Relaxed structures from a DFT study of Ge on Cu's site at the coherent twin boundary on (111) in Cu (Fm-3m)

They can include metastable forms and reference structures, such as a clean host or a free molecule. Learned potentials proposed many of the starting structures, and made any amorphous part.

A guest at one site (Cu191Ge), relaxed in r2SCAN:
192
Lattice="7.5852 -4.3793 0 0 8.7586 0 0 0 33.0426" pbc="T T T"
Cu 5.057 -2.92 2.048
Cu 1.265 -0.73 2.046
Cu 3.792 -0.73 2.046
Cu 6.32 -0.729 2.049
Cu 0.001 1.461 2.046
Cu 2.528 1.46 2.04
Cu 5.056 1.461 2.046
Cu 1.264 3.649 2.046
Cu 3.793 3.649 2.046
Cu 6.322 3.65 2.049
Cu 0 5.839 2.048
Cu 2.528 5.838 2.049
Cu 6.321 -3.647 4.11
Cu 5.055 -1.46 4.11
Cu 7.583 -1.458 4.111
Cu 1.265 0.73 4.107
Cu 3.792 0.73 4.107
Cu 6.321 0.732 4.11
Cu 2.528 2.919 4.107
Cu 5.059 2.921 4.111
Cu 1.263 5.108 4.11
Cu 3.794 5.108 4.11
Cu 0.002 7.298 4.11
Cu 2.528 7.296 4.111
Cu 6.318 -2.19 6.176
Cu 2.528 -0.012 6.164
Cu 5.066 -0.005 6.17
Cu 7.584 0.002 6.176
Cu 1.254 2.196 6.164
Cu 3.803 2.196 6.164
Cu 6.324 2.19 6.176
Cu 2.528 4.39 6.17
Cu 5.058 4.382 6.176
Cu 7.576 4.374 6.17
Cu 1.263 6.567 6.176
Cu 3.794 6.567 6.176
Cu 5.057 -2.92 8.255
Cu 7.565 -2.922 8.255
Cu 3.805 -0.746 8.255
Cu 6.324 -0.732 8.255
Ge 2.528 1.46 8.255
Cu 5.077 1.457 8.255
Cu 6.317 3.647 8.255
Cu 1.256 3.668 8.255
Cu 3.8 3.668 8.255
Cu 0 5.839 8.255
Cu 2.528 5.843 8.255
Cu 1.252 8.013 8.255
Cu 6.318 -2.19 10.334
Cu 2.528 -0.012 10.346
Cu 5.066 -0.005 10.341
Cu 7.584 0.002 10.334
Cu 1.254 2.196 10.346
Cu 3.803 2.196 10.346
Cu 6.324 2.19 10.334
Cu 2.528 4.39 10.341
Cu 5.058 4.382 10.334
Cu 7.576 4.374 10.341
Cu 1.263 6.567 10.334
Cu 3.794 6.567 10.334
Cu 6.321 -3.647 12.4
Cu 5.055 -1.46 12.4
Cu 7.583 -1.458 12.399
Cu 1.265 0.73 12.403
Cu 3.792 0.73 12.403
Cu 6.321 0.732 12.4
Cu 2.528 2.919 12.403
Cu 5.059 2.921 12.399
Cu 1.263 5.108 12.4
Cu 3.794 5.108 12.4
Cu 0.002 7.298 12.4
Cu 2.528 7.296 12.399
Cu 5.057 -2.92 14.462
Cu 1.265 -0.73 14.464
Cu 3.792 -0.73 14.464
Cu 6.32 -0.729 14.461
Cu 0.001 1.461 14.464
Cu 2.528 1.46 14.47
Cu 5.056 1.461 14.464
Cu 1.264 3.649 14.464
Cu 3.793 3.649 14.464
Cu 6.322 3.65 14.461
Cu 0 5.839 14.462
Cu 2.528 5.838 14.461
Cu 6.32 -2.189 16.524
Cu 0 0 16.525
Cu 2.528 -0.001 16.527
Cu 5.057 0 16.525
Cu 7.584 0 16.524
Cu 1.264 2.19 16.527
Cu 3.793 2.19 16.527
Cu 6.322 2.19 16.524
Cu 2.528 4.379 16.525
Cu 5.058 4.38 16.524
Cu 1.264 6.568 16.524
Cu 3.792 6.568 16.524
Cu 6.321 -3.649 18.587
Cu 5.057 -1.46 18.587
Cu 7.584 -1.459 18.587
Cu 1.264 0.73 18.587
Cu 3.793 0.73 18.587
Cu 6.321 0.73 18.587
Cu 2.528 2.92 18.587
Cu 5.058 2.92 18.587
Cu 1.264 5.109 18.587
Cu 3.793 5.109 18.587
Cu 0 7.299 18.587
Cu 2.528 7.298 18.587
Cu 5.057 -2.92 20.65
Cu 1.264 -0.73 20.649
Cu 3.792 -0.73 20.649
Cu 6.321 -0.73 20.649
Cu 0 1.46 20.649
Cu 2.528 1.46 20.648
Cu 5.057 1.46 20.649
Cu 1.264 3.649 20.649
Cu 3.793 3.649 20.649
Cu 6.321 3.65 20.649
Cu 0 5.839 20.65
Cu 2.528 5.839 20.649
Cu 3.792 -2.189 22.71
Cu 6.321 -2.189 22.71
Cu 0 0 22.71
Cu 2.528 0 22.709
Cu 5.057 0 22.71
Cu 1.264 2.19 22.709
Cu 3.792 2.19 22.709
Cu 6.321 2.19 22.71
Cu 0 4.379 22.71
Cu 2.528 4.38 22.71
Cu 5.057 4.379 22.71
Cu 1.265 6.569 22.71
Cu 6.321 -3.65 24.776
Cu 2.528 -1.459 24.776
Cu 5.057 -1.46 24.776
Cu 1.264 0.73 24.776
Cu 3.793 0.73 24.776
Cu 6.321 0.729 24.776
Cu 0 2.919 24.776
Cu 2.528 2.92 24.776
Cu 5.056 2.919 24.776
Cu 1.265 5.11 24.776
Cu 3.792 5.11 24.776
Cu -0.001 7.299 24.776
Cu 3.792 -2.189 26.843
Cu 6.321 -2.189 26.843
Cu 0 0 26.843
Cu 2.528 0 26.844
Cu 5.057 0 26.843
Cu 1.264 2.19 26.844
Cu 3.792 2.19 26.844
Cu 6.321 2.19 26.843
Cu 0 4.379 26.843
Cu 2.528 4.38 26.843
Cu 5.057 4.379 26.843
Cu 1.265 6.569 26.843
Cu 5.057 -2.92 28.903
Cu 1.264 -0.73 28.904
Cu 3.792 -0.73 28.904
Cu 6.321 -0.73 28.904
Cu 0 1.46 28.904
Cu 2.528 1.46 28.905
Cu 5.057 1.46 28.904
Cu 1.264 3.649 28.904
Cu 3.793 3.649 28.904
Cu 6.321 3.65 28.904
Cu 0 5.839 28.903
Cu 2.528 5.839 28.904
Cu 6.321 -3.649 30.966
Cu 5.057 -1.46 30.966
Cu 7.584 -1.459 30.966
Cu 1.264 0.73 30.965
Cu 3.793 0.73 30.965
Cu 6.321 0.73 30.966
Cu 2.528 2.92 30.965
Cu 5.058 2.92 30.966
Cu 1.264 5.109 30.966
Cu 3.793 5.109 30.966
Cu 0 7.299 30.966
Cu 2.528 7.298 30.966
Cu 6.32 -2.189 33.029
Cu 0 0 33.028
Cu 2.528 -0.001 33.025
Cu 5.057 0 33.028
Cu 7.584 0 33.029
Cu 1.264 2.19 33.025
Cu 3.793 2.19 33.025
Cu 6.322 2.19 33.029
Cu 2.528 4.379 33.028
Cu 5.058 4.38 33.029
Cu 1.264 6.568 33.029
Cu 3.792 6.568 33.029

A guest at one site (Cu191Ge), relaxed in r2SCAN:
192
Lattice="7.5852 -4.3793 0 0 8.7586 0 0 0 33.0426" pbc="T T T"
Cu 5.054 -2.918 2.046
Cu 1.264 -0.73 2.04
Cu 3.792 -0.728 2.047
Cu 6.319 -0.731 2.047
Cu 0 1.459 2.04
Cu 2.531 1.461 2.046
Cu 5.059 1.459 2.047
Cu 1.266 3.648 2.047
Cu 6.321 3.65 2.04
Cu 3.793 3.652 2.047
Cu 0 5.836 2.046
Cu 2.526 5.838 2.047
Cu 6.311 -3.643 4.097
Cu 2.536 -1.464 4.105
Cu 5.055 -1.458 4.115
Cu 1.275 0.736 4.097
Cu 3.795 0.731 4.115
Cu 6.32 0.728 4.115
Cu 0 2.929 4.105
Cu 2.53 2.921 4.115
Cu 5.049 2.915 4.105
Cu 1.265 5.107 4.115
Cu 3.79 5.11 4.115
Cu 0 7.287 4.097
Cu 3.793 -2.19 6.187
Cu 6.311 -2.173 6.187
Ge 0 0 6.193
Cu 2.548 0 6.187
Cu 5.057 0 6.187
Cu 1.274 2.206 6.187
Cu 3.793 2.19 6.187
Cu 6.311 2.173 6.187
Cu 0 4.379 6.187
Cu 2.528 4.379 6.187
Cu 5.037 4.379 6.187
Cu 1.274 6.552 6.187
Cu 5.049 -2.915 8.275
Cu 1.275 -0.736 8.283
Cu 3.795 -0.731 8.264
Cu 6.321 -0.728 8.264
Cu 0 1.472 8.283
Cu 2.536 1.464 8.275
Cu 5.055 1.458 8.264
Cu 3.79 3.649 8.264
Cu 6.31 3.643 8.283
Cu 1.265 3.652 8.264
Cu 0 5.83 8.275
Cu 2.53 5.838 8.264
Cu 3.788 -2.187 10.339
Cu 6.319 -2.189 10.337
Cu 0 0 10.344
Cu 2.53 0.002 10.337
Cu 5.057 0 10.335
Cu 1.266 2.19 10.337
Cu 3.797 2.192 10.339
Cu 6.322 2.188 10.337
Cu 0 4.375 10.339
Cu 2.528 4.379 10.335
Cu 5.055 4.381 10.337
Cu 1.263 6.567 10.337
Cu 6.32 -3.649 12.402
Cu 2.527 -1.459 12.399
Cu 5.056 -1.46 12.398
Cu 1.265 0.73 12.402
Cu 3.793 0.73 12.398
Cu 6.321 0.729 12.398
Cu 0 2.918 12.399
Cu 2.529 2.92 12.398
Cu 5.059 2.921 12.399
Cu 1.264 5.108 12.398
Cu 3.792 5.11 12.398
Cu 0 7.298 12.402
Cu 5.056 -2.919 14.461
Cu 1.264 -0.73 14.463
Cu 3.792 -0.73 14.459
Cu 6.321 -0.73 14.459
Cu 0 1.46 14.463
Cu 2.529 1.46 14.461
Cu 5.057 1.46 14.459
Cu 1.264 3.649 14.459
Cu 3.793 3.65 14.459
Cu 6.321 3.65 14.463
Cu 0 5.838 14.461
Cu 2.528 5.839 14.459
Cu 3.792 -2.189 16.522
Cu 6.321 -2.189 16.523
Cu 0 0 16.524
Cu 2.529 0 16.523
Cu 5.057 0 16.522
Cu 1.264 2.19 16.523
Cu 3.793 2.19 16.522
Cu 6.321 2.189 16.523
Cu 0 4.379 16.522
Cu 2.528 4.379 16.522
Cu 5.056 4.379 16.523
Cu 1.265 6.568 16.523
Cu 6.321 -3.649 18.584
Cu 2.529 -1.46 18.585
Cu 5.056 -1.46 18.584
Cu 1.264 0.73 18.584
Cu 3.793 0.73 18.584
Cu 6.321 0.73 18.584
Cu 0 2.92 18.585
Cu 2.529 2.92 18.584
Cu 5.056 2.919 18.585
Cu 1.264 5.109 18.584
Cu 3.792 5.109 18.584
Cu 0 7.299 18.584
Cu 5.057 -2.919 20.646
Cu 1.264 -0.73 20.646
Cu 3.793 -0.73 20.646
Cu 6.321 -0.73 20.646
Cu 0 1.46 20.646
Cu 2.529 1.46 20.646
Cu 5.057 1.46 20.646
Cu 1.264 3.65 20.646
Cu 3.793 3.649 20.646
Cu 6.321 3.65 20.646
Cu 0 5.839 20.646
Cu 2.529 5.839 20.646
Cu 3.793 -2.19 22.707
Cu 6.321 -2.19 22.707
Cu 0 0 22.707
Cu 2.528 0 22.707
Cu 5.057 0 22.708
Cu 1.264 2.189 22.707
Cu 3.792 2.19 22.707
Cu 6.321 2.19 22.707
Cu 0 4.379 22.707
Cu 2.528 4.379 22.708
Cu 5.057 4.379 22.707
Cu 1.264 6.569 22.707
Cu 6.321 -3.649 24.774
Cu 2.529 -1.46 24.774
Cu 5.057 -1.46 24.774
Cu 1.264 0.73 24.774
Cu 3.792 0.73 24.774
Cu 6.321 0.73 24.774
Cu 0 2.92 24.774
Cu 2.528 2.919 24.774
Cu 5.056 2.919 24.774
Cu 1.264 5.109 24.774
Cu 3.793 5.109 24.774
Cu 0 7.299 24.774
Cu 3.792 -2.19 26.84
Cu 6.321 -2.19 26.84
Cu 0 0 26.841
Cu 2.528 0 26.84
Cu 5.057 0 26.84
Cu 1.264 2.19 26.84
Cu 3.793 2.19 26.84
Cu 6.321 2.189 26.84
Cu 0 4.379 26.84
Cu 2.528 4.379 26.84
Cu 5.057 4.379 26.84
Cu 1.264 6.569 26.84
Cu 5.056 -2.919 28.901
Cu 1.264 -0.73 28.901
Cu 3.793 -0.729 28.901
Cu 6.321 -0.73 28.901
Cu 0 1.46 28.901
Cu 2.529 1.46 28.901
Cu 5.057 1.46 28.901
Cu 1.265 3.649 28.901
Cu 3.793 3.65 28.901
Cu 6.321 3.649 28.901
Cu 0 5.838 28.901
Cu 2.528 5.839 28.901
Cu 6.32 -3.649 30.961
Cu 2.528 -1.46 30.963
Cu 5.055 -1.459 30.965
Cu 1.265 0.73 30.961
Cu 3.794 0.731 30.965
Cu 6.321 0.729 30.965
Cu 0 2.919 30.963
Cu 2.53 2.92 30.965
Cu 5.057 2.92 30.963
Cu 1.264 5.108 30.965
Cu 3.792 5.11 30.965
Cu 0 7.298 30.961
Cu 3.791 -2.189 33.028
Cu 6.32 -2.19 33.024
Cu 0 0 33.017
Cu 2.528 0.001 33.024
Cu 5.057 0 33.027
Cu 1.265 2.189 33.024
Cu 3.794 2.191 33.028
Cu 6.322 2.189 33.024
Cu 0 4.377 33.028
Cu 2.528 4.379 33.027
Cu 5.057 4.38 33.024
Cu 1.264 6.569 33.024

A guest at one site (Cu191Ge), relaxed in r2SCAN:
192
Lattice="7.5852 -4.3793 0 0 8.7586 0 0 0 33.0426" pbc="T T T"
Cu 7.575 -2.913 2.031
Cu 3.8 -0.734 2.04
Cu 2.539 1.466 2.031
Cu 6.313 3.645 2.04
Cu 1.264 3.659 2.04
Cu 1.264 8.016 2.031
Cu 5.055 -2.919 2.05
Cu 6.319 -0.728 2.05
Cu 5.059 1.46 2.05
Cu 3.794 3.651 2.05
Cu -0.001 5.837 2.05
Cu 2.529 5.837 2.05
Cu 5.056 -1.459 4.123
Cu 7.575 -1.443 4.123
Ge 1.264 0.73 4.124
Cu 3.812 0.73 4.123
Cu 6.321 0.73 4.123
Cu 2.538 2.936 4.123
Cu 5.057 2.92 4.123
Cu 7.576 2.902 4.123
Cu 1.264 5.109 4.123
Cu 3.793 5.109 4.123
Cu 6.301 5.109 4.123
Cu 2.538 7.282 4.123
Cu 6.313 -2.185 6.206
Cu 2.539 -0.006 6.214
Cu 5.059 0 6.196
Cu 7.584 0.002 6.196
Cu 1.264 2.202 6.214
Cu 3.801 2.195 6.206
Cu 6.32 2.188 6.196
Cu 2.529 4.381 6.196
Cu 5.055 4.379 6.196
Cu 7.574 4.373 6.214
Cu 1.264 6.559 6.206
Cu 3.794 6.567 6.196
Cu 1.264 -0.729 8.274
Cu 3.795 -0.731 8.27
Cu 6.322 -0.729 8.268
Cu 0 1.46 8.274
Cu 2.528 1.46 8.274
Cu 5.057 1.458 8.268
Cu 7.583 1.46 8.268
Cu 6.319 3.648 8.27
Cu 1.264 3.652 8.27
Cu 3.791 3.651 8.268
Cu 2.53 5.84 8.268
Cu 5.056 5.837 8.268
Cu 3.792 -2.19 10.336
Cu 6.32 -2.189 10.336
Cu -0.001 0 10.34
Cu 2.529 0 10.34
Cu 5.057 0 10.336
Cu 1.264 2.19 10.34
Cu 3.793 2.19 10.336
Cu 6.321 2.19 10.336
Cu 0 4.379 10.336
Cu 2.528 4.379 10.336
Cu 5.057 4.379 10.336
Cu 1.264 6.568 10.336
Cu 6.321 -3.649 12.398
Cu 2.528 -1.46 12.398
Cu 5.056 -1.46 12.397
Cu 1.264 0.73 12.398
Cu 3.793 0.73 12.398
Cu 6.321 0.73 12.396
Cu 0 2.92 12.398
Cu 2.529 2.92 12.398
Cu 5.057 2.92 12.397
Cu 1.264 5.109 12.397
Cu 3.793 5.109 12.396
Cu 0 7.298 12.398
Cu 5.056 -2.919 14.459
Cu 1.264 -0.73 14.459
Cu 3.793 -0.73 14.459
Cu 6.321 -0.73 14.459
Cu 0 1.46 14.459
Cu 2.528 1.46 14.459
Cu 5.057 1.46 14.459
Cu 1.264 3.65 14.459
Cu 3.793 3.65 14.459
Cu 6.321 3.649 14.459
Cu 0 5.839 14.459
Cu 2.528 5.839 14.459
Cu 3.793 -2.19 16.521
Cu 6.321 -2.19 16.52
Cu 0 0 16.521
Cu 2.528 0 16.521
Cu 5.057 0 16.521
Cu 1.264 2.19 16.521
Cu 3.793 2.19 16.52
Cu 6.321 2.19 16.521
Cu 0 4.38 16.521
Cu 2.528 4.38 16.521
Cu 5.057 4.379 16.521
Cu 1.264 6.569 16.52
Cu 6.321 -3.649 18.582
Cu 2.528 -1.46 18.582
Cu 5.057 -1.46 18.582
Cu 1.264 0.73 18.582
Cu 3.793 0.73 18.582
Cu 6.321 0.73 18.583
Cu 0 2.92 18.582
Cu 2.528 2.92 18.582
Cu 5.056 2.919 18.582
Cu 1.264 5.11 18.582
Cu 3.793 5.109 18.583
Cu 0 7.299 18.582
Cu 5.057 -2.919 20.644
Cu 1.264 -0.73 20.644
Cu 3.793 -0.73 20.643
Cu 6.321 -0.73 20.644
Cu 0 1.46 20.644
Cu 2.528 1.46 20.644
Cu 5.057 1.46 20.644
Cu 1.264 3.65 20.643
Cu 3.793 3.649 20.644
Cu 6.321 3.649 20.643
Cu 0 5.839 20.644
Cu 2.528 5.839 20.644
Cu 3.793 -2.189 22.704
Cu 6.321 -2.189 22.705
Cu 0 0 22.705
Cu 2.528 0 22.705
Cu 5.057 0 22.704
Cu 1.264 2.19 22.705
Cu 3.793 2.19 22.705
Cu 6.321 2.19 22.704
Cu 0 4.379 22.704
Cu 2.528 4.379 22.704
Cu 5.057 4.379 22.704
Cu 1.264 6.568 22.705
Cu 6.321 -3.649 24.771
Cu 2.528 -1.46 24.771
Cu 5.056 -1.459 24.771
Cu 1.264 0.73 24.771
Cu 3.793 0.73 24.771
Cu 6.321 0.73 24.77
Cu 0 2.919 24.771
Cu 2.529 2.919 24.771
Cu 5.057 2.92 24.771
Cu 1.264 5.109 24.771
Cu 3.793 5.109 24.77
Cu 0 7.299 24.771
Cu 3.792 -2.19 26.838
Cu 6.32 -2.189 26.837
Cu 0 0 26.837
Cu 2.528 0 26.837
Cu 5.057 0 26.838
Cu 1.264 2.19 26.837
Cu 3.794 2.19 26.837
Cu 6.321 2.189 26.838
Cu 0 4.379 26.838
Cu 2.529 4.379 26.838
Cu 5.057 4.38 26.838
Cu 1.264 6.568 26.837
Cu 5.056 -2.919 28.9
Cu 7.584 -2.919 28.896
Cu 3.792 -0.73 28.898
Cu 6.32 -0.73 28.9
Cu 2.529 1.46 28.896
Cu 5.058 1.461 28.9
Cu 1.264 3.649 28.898
Cu 3.794 3.65 28.9
Cu 6.321 3.65 28.898
Cu 0 5.838 28.9
Cu 2.528 5.838 28.9
Cu 1.264 8.028 28.896
Cu 6.321 -3.649 30.959
Cu 5.055 -1.459 30.963
Cu 7.584 -1.46 30.959
Cu 1.264 0.73 30.952
Cu 3.793 0.731 30.959
Cu 6.321 0.73 30.962
Cu 2.529 2.919 30.959
Cu 5.059 2.921 30.963
Cu 1.264 5.107 30.963
Cu 3.793 5.109 30.962
Cu 0.001 7.298 30.959
Cu 2.528 7.298 30.959
Cu 6.318 -2.188 33.023
Cu 0 0 33.017
Cu 2.528 0 33.017
Cu 5.057 0.002 33.025
Cu 7.583 -0.001 33.025
Cu 1.264 2.189 33.017
Cu 3.796 2.191 33.023
Cu 6.323 2.189 33.025
Cu 2.53 4.378 33.025
Cu 5.057 4.382 33.025
Cu 1.264 6.565 33.023
Cu 3.79 6.568 33.025

A guest at one site (Cu191Ge), relaxed in r2SCAN:
192
Lattice="7.5852 -4.3793 0 0 8.7586 0 0 0 33.0426" pbc="T T T"
Cu 5.057 -2.92 2.059
Cu 7.566 -2.919 2.059
Cu 3.802 -0.747 2.059
Cu 6.321 -0.73 2.059
Ge 2.528 1.46 2.059
Cu 5.076 1.46 2.059
Cu 6.321 3.649 2.059
Cu 1.254 3.666 2.059
Cu 3.802 3.666 2.059
Cu 0 5.839 2.059
Cu 2.528 5.839 2.059
Cu 1.255 8.012 2.059
Cu 5.058 -1.461 4.132
Cu 7.577 -1.455 4.142
Cu 6.323 0.729 4.132
Cu 5.065 2.924 4.142
Cu 7.584 2.918 4.132
Cu 1.264 5.111 4.132
Cu 3.793 5.111 4.132
Cu 6.319 5.109 4.132
Cu 2.528 7.29 4.142
Cu 1.253 0.724 4.151
Cu 3.803 0.724 4.151
Cu 2.528 2.932 4.151
Cu 3.795 -2.188 6.199
Cu 6.321 -2.192 6.199
Cu 2.528 0 6.207
Cu 5.06 -0.002 6.201
Cu 1.265 2.189 6.207
Cu 3.792 2.189 6.207
Cu 6.321 2.187 6.199
Cu 0.002 4.38 6.199
Cu 2.528 4.383 6.201
Cu 5.055 4.38 6.199
Cu 7.582 4.378 6.201
Cu 1.262 6.57 6.199
Cu 5.057 -2.92 8.267
Cu 1.264 -0.73 8.269
Cu 3.793 -0.73 8.269
Cu 6.322 -0.731 8.265
Cu 0 1.459 8.269
Cu 2.528 1.46 8.276
Cu 5.057 1.459 8.269
Cu 1.265 3.65 8.269
Cu 3.792 3.65 8.269
Cu 6.32 3.649 8.265
Cu 0 5.839 8.267
Cu 2.528 5.841 8.265
Cu 3.793 -2.19 10.334
Cu 6.32 -2.189 10.334
Cu -0.001 0 10.334
Cu 2.528 -0.001 10.337
Cu 5.057 0 10.334
Cu 1.263 2.19 10.337
Cu 3.793 2.19 10.337
Cu 6.322 2.19 10.334
Cu -0.001 4.38 10.334
Cu 2.528 4.38 10.334
Cu 5.057 4.38 10.334
Cu 1.264 6.568 10.334
Cu 6.321 -3.649 12.396
Cu 5.057 -1.46 12.396
Cu 7.584 -1.459 12.396
Cu 1.264 0.73 12.395
Cu 3.793 0.73 12.395
Cu 6.321 0.73 12.396
Cu 2.528 2.92 12.395
Cu 5.058 2.92 12.396
Cu 1.264 5.109 12.396
Cu 3.793 5.109 12.396
Cu 0 7.299 12.396
Cu 2.528 7.298 12.396
Cu 5.057 -2.92 14.458
Cu 1.264 -0.73 14.457
Cu 3.793 -0.73 14.457
Cu 6.321 -0.73 14.457
Cu 0 1.46 14.457
Cu 2.528 1.46 14.456
Cu 5.057 1.46 14.457
Cu 1.264 3.649 14.457
Cu 3.793 3.649 14.457
Cu 6.321 3.65 14.457
Cu 0 5.839 14.458
Cu 2.528 5.839 14.457
Cu 3.792 -2.189 16.519
Cu 6.321 -2.189 16.519
Cu 0 0 16.518
Cu 2.528 0 16.518
Cu 5.057 0 16.518
Cu 1.264 2.19 16.518
Cu 3.792 2.19 16.518
Cu 6.321 2.19 16.519
Cu 0 4.379 16.519
Cu 2.528 4.38 16.518
Cu 5.057 4.379 16.519
Cu 1.265 6.569 16.519
Cu 6.321 -3.65 18.58
Cu 2.528 -1.46 18.58
Cu 5.057 -1.46 18.58
Cu 1.264 0.73 18.58
Cu 3.792 0.73 18.58
Cu 6.321 0.729 18.58
Cu 0 2.919 18.58
Cu 2.528 2.919 18.58
Cu 5.057 2.919 18.58
Cu 1.265 5.109 18.58
Cu 3.792 5.109 18.58
Cu 0 7.299 18.58
Cu 5.057 -2.92 20.641
Cu 1.264 -0.73 20.641
Cu 3.793 -0.73 20.641
Cu 6.321 -0.73 20.641
Cu 0 1.46 20.641
Cu 2.528 1.46 20.642
Cu 5.057 1.46 20.641
Cu 1.264 3.65 20.641
Cu 3.793 3.65 20.641
Cu 6.321 3.649 20.641
Cu 0 5.839 20.641
Cu 2.528 5.839 20.641
Cu 3.792 -2.19 22.702
Cu 6.321 -2.189 22.702
Cu 0 0 22.702
Cu 2.528 0 22.702
Cu 5.057 0 22.702
Cu 1.264 2.19 22.702
Cu 3.793 2.19 22.702
Cu 6.321 2.19 22.702
Cu 0 4.379 22.702
Cu 2.528 4.38 22.702
Cu 5.057 4.379 22.702
Cu 1.264 6.568 22.702
Cu 6.321 -3.649 24.769
Cu 5.056 -1.46 24.769
Cu 7.584 -1.459 24.768
Cu 1.264 0.73 24.768
Cu 3.792 0.73 24.768
Cu 6.321 0.731 24.769
Cu 2.528 2.919 24.768
Cu 5.058 2.92 24.768
Cu 1.264 5.109 24.769
Cu 3.793 5.109 24.769
Cu 0.001 7.299 24.769
Cu 2.528 7.297 24.768
Cu 6.32 -2.189 26.836
Cu 0 0 26.834
Cu 2.528 -0.001 26.832
Cu 5.056 0 26.834
Cu 7.584 0 26.836
Cu 1.263 2.19 26.832
Cu 3.793 2.19 26.832
Cu 6.322 2.191 26.836
Cu 2.528 4.379 26.834
Cu 5.058 4.38 26.836
Cu 1.265 6.568 26.836
Cu 3.792 6.568 26.836
Cu 5.057 -2.92 28.898
Cu 1.265 -0.73 28.894
Cu 3.792 -0.73 28.894
Cu 6.319 -0.729 28.899
Cu 0 1.461 28.894
Cu 2.528 1.46 28.887
Cu 5.057 1.461 28.894
Cu 1.263 3.649 28.894
Cu 3.793 3.649 28.894
Cu 6.323 3.651 28.899
Cu 0 5.839 28.898
Cu 2.528 5.837 28.899
Cu 6.321 -3.647 30.961
Cu 5.055 -1.461 30.961
Cu 7.582 -1.458 30.958
Cu 1.265 0.73 30.952
Cu 3.792 0.73 30.952
Cu 6.321 0.732 30.961
Cu 2.528 2.919 30.952
Cu 5.06 2.921 30.958
Cu 1.262 5.108 30.961
Cu 3.795 5.108 30.961
Cu 0.002 7.298 30.961
Cu 2.528 7.295 30.958
Cu 6.319 -2.189 33.028
Cu 2.528 -0.012 33.008
Cu 5.065 -0.005 33.018
Cu 7.584 0.002 33.028
Cu 1.254 2.196 33.008
Cu 3.803 2.196 33.008
Cu 6.323 2.19 33.028
Cu 2.528 4.388 33.018
Cu 5.058 4.381 33.028
Cu 7.577 4.375 33.018
Cu 1.264 6.567 33.028
Cu 3.793 6.567 33.028
